Relaxed surfaces of Th13Te12O14 (P4/nmm)

Miller indices refer to the conventional cell with roughly a = 4.1 Å, c = 98.3 Å. A slab's termination, or an adsorbate's site, needn't be the most stable one. Unless it was free, the lattice is the bulk crystal's, which may come from another functional.

A (102) slab (84 O, 72 Te and 78 Th atoms), relaxed in r2SCAN+rVV10 with the first 86 atoms held:
234
Lattice="4.1031 0 0 0 98.6529 0 0 0 27.7249" pbc="T T F"
O 3.077 2.281 11.665
Th 3.077 26.879 11.659
Te 1.026 51.681 11.671
Te 3.077 77.137 11.737
Te 1.026 5.083 11.899
Te 3.077 30.525 11.964
Th 1.026 55.327 11.975
O 1.026 79.918 11.969
O 3.077 56.612 12.083
Th 3.077 81.203 12.077
Th 1.026 8.715 12.202
O 1.026 33.305 12.196
O 3.077 10 12.309
Th 3.077 34.59 12.303
Te 1.026 59.392 12.315
Te 3.077 84.848 12.381
Te 1.026 12.781 12.541
Te 3.077 38.236 12.608
Th 1.026 63.039 12.619
O 1.026 87.629 12.613
O 3.077 64.324 12.726
Th 3.077 88.914 12.72
Th 1.026 16.426 12.846
O 1.026 41.017 12.84
Th 3.077 42.302 12.947
O 3.077 17.711 12.953
Te 1.026 67.104 12.959
Te 3.077 92.546 13.024
Te 1.026 20.492 13.185
Te 3.077 45.948 13.251
Th 1.026 70.75 13.263
O 1.026 95.348 13.257
O 3.077 72.035 13.37
Th 3.077 96.692 13.37
Th 1.026 24.138 13.489
O 1.026 48.729 13.483
O 1.026 98.056 13.483
O 3.077 25.423 13.597
Th 3.077 50.014 13.591
Te 1.026 74.816 13.602
O 1.026 2.11 13.709
Th 3.077 3.422 13.819
Te 1.026 28.204 13.829
Te 3.077 53.66 13.895
Th 1.026 78.462 13.907
O 3.077 79.747 14.014
Te 3.077 7.05 14.122
Th 1.026 31.85 14.133
O 1.026 56.441 14.127
O 3.077 33.135 14.24
Th 3.077 57.726 14.234
Te 1.026 82.528 14.246
O 1.026 9.829 14.354
Th 3.077 11.114 14.461
Te 1.026 35.915 14.472
Te 3.077 61.372 14.539
Th 1.026 86.173 14.55
O 3.077 87.458 14.657
Te 3.077 14.76 14.765
Th 1.026 39.562 14.777
O 1.026 64.153 14.771
O 3.077 40.847 14.884
Th 3.077 65.438 14.878
Te 1.026 90.237 14.889
O 1.026 17.541 14.997
Th 3.077 18.826 15.105
Te 1.026 43.627 15.116
Te 3.077 69.084 15.182
Th 1.026 93.866 15.192
O 3.077 95.178 15.302
Te 3.077 22.472 15.409
Th 1.026 47.274 15.421
O 1.026 71.865 15.415
O 3.077 48.559 15.528
Th 3.077 73.15 15.522
O 3.077 97.885 15.528
Th 1.026 0.596 15.642
O 1.026 25.252 15.641
Th 3.077 26.537 15.748
O 3.077 1.939 15.754
Te 1.026 51.339 15.76
Te 3.077 76.796 15.826
Te 1.026 4.741 15.988
Te 3.077 30.183 16.053
Th 1.026 54.985 16.064
O 1.026 79.576 16.058
Te 1.026 5.52 7.657
Te 3.077 31.41 7.676
Te 1.026 59.363 7.881
Th 1.026 56.003 8.041
O 1.026 80.468 8.066
Te 3.077 85.074 8.093
Te 1.026 12.956 8.214
Te 3.077 39.011 8.249
Th 1.026 8.894 8.339
O 3.077 9.858 8.314
O 3.077 56.774 8.278
Th 3.077 81.635 8.269
O 1.026 33.956 8.367
Th 3.077 34.752 8.396
Te 1.026 67.128 8.56
Th 1.026 63.586 8.727
O 1.026 88.352 8.676
Te 3.077 92.723 8.675
Te 1.026 20.549 8.819
O 3.077 64.409 8.784
O 1.026 41.64 8.946
Te 3.077 46.677 8.896
Th 3.077 89.386 8.878
Th 1.026 16.751 8.98
O 3.077 17.642 8.97
Th 3.077 42.46 9.033
Te 3.077 53.669 9.056
Te 1.026 75.193 9.271
Th 1.026 71.256 9.385
O 3.077 72.176 9.374
O 1.026 49.32 9.542
O 1.026 95.725 9.487
Th 1.026 24.536 9.592
O 3.077 25.321 9.647
Te 1.026 28.018 9.553
Th 3.077 50.12 9.643
Th 3.077 96.969 9.602
O 1.026 98.306 9.637
O 1.026 2.688 9.743
Th 3.077 3.875 9.707
Th 1.026 32.08 9.938
Th 1.026 78.781 9.92
O 3.077 79.956 9.863
O 1.026 56.714 10.104
Th 3.077 58.279 10.115
Te 3.077 7.247 10.16
O 1.026 10.113 10.248
Th 3.077 11.526 10.195
O 3.077 33.532 10.236
Te 1.026 82.92 10.232
Te 1.026 36.404 10.331
Te 3.077 61.634 10.322
Th 1.026 86.478 10.299
O 3.077 87.79 10.508
Th 1.026 39.759 10.584
Te 3.077 14.961 10.7
O 1.026 64.499 10.708
Th 3.077 65.958 10.727
O 3.077 41.202 10.832
O 1.026 17.836 10.916
Th 3.077 19.288 10.885
Te 1.026 90.658 10.928
Th 1.026 94.079 10.946
Te 1.026 44.086 10.963
Te 3.077 69.371 10.97
Th 1.026 47.452 11.236
Te 3.077 22.666 11.32
O 1.026 72.291 11.292
O 3.077 95.442 11.254
Th 3.077 73.725 11.352
Th 1.026 1.011 11.455
O 3.077 48.879 11.47
O 3.077 98.178 11.503
O 1.026 25.456 11.634
O 3.077 56.406 16.09
O 1.026 32.984 16.253
Te 3.077 84.388 16.334
Th 1.026 8.153 16.368
O 3.077 9.587 16.426
Te 1.026 59.198 16.401
Th 3.077 80.838 16.388
Th 3.077 34.413 16.487
Te 1.026 12.5 16.746
Te 3.077 37.778 16.763
Th 1.026 62.579 16.841
O 3.077 64.03 16.81
O 1.026 87.274 16.752
O 1.026 40.662 16.891
Th 1.026 15.906 16.997
O 3.077 17.364 17.017
Te 1.026 66.905 17.017
Th 3.077 88.6 16.974
Te 3.077 92.084 16.988
Th 3.077 42.106 17.139
Te 1.026 20.228 17.399
Te 3.077 45.461 17.396
O 1.026 94.999 17.377
Th 3.077 96.326 17.429
O 1.026 48.334 17.487
Th 1.026 70.34 17.531
O 3.077 71.75 17.477
O 1.026 97.74 17.499
Th 1.026 23.584 17.609
O 3.077 25.146 17.621
Te 1.026 74.627 17.564
O 1.026 1.873 17.743
Th 3.077 3.159 17.788
Th 3.077 49.788 17.785
Th 1.026 78.03 18.038
O 3.077 79.189 17.951
Th 1.026 31.746 18.081
O 1.026 56.544 18.077
Th 3.077 57.333 18.13
O 3.077 32.543 18.181
Te 3.077 53.838 18.168
O 1.026 9.704 18.346
Th 3.077 10.62 18.337
Th 1.026 85.676 18.378
Te 3.077 6.712 18.454
Te 1.026 82.277 18.574
O 3.077 86.696 18.584
Te 1.026 28.189 18.664
Th 1.026 39.407 18.692
Th 3.077 65.123 18.742
Te 1.026 35.181 18.828
O 3.077 40.225 18.776
O 1.026 64.228 18.755
O 1.026 17.456 18.944
Te 3.077 61.306 18.901
Th 3.077 18.281 18.996
Th 1.026 93.346 19.001
Te 3.077 14.728 19.162
Te 1.026 89.926 19.196
Th 1.026 47.118 19.328
O 3.077 94.362 19.293
O 3.077 97.702 19.311
Th 1.026 0.318 19.389
O 1.026 25.086 19.449
O 3.077 47.913 19.355
O 1.026 72.006 19.407
Th 3.077 72.977 19.381
O 3.077 1.722 19.502
Te 1.026 42.849 19.475
Te 3.077 68.893 19.506
Th 3.077 25.859 19.682
Te 3.077 22.494 19.841
Te 1.026 50.455 20.05
Te 3.077 76.349 20.074
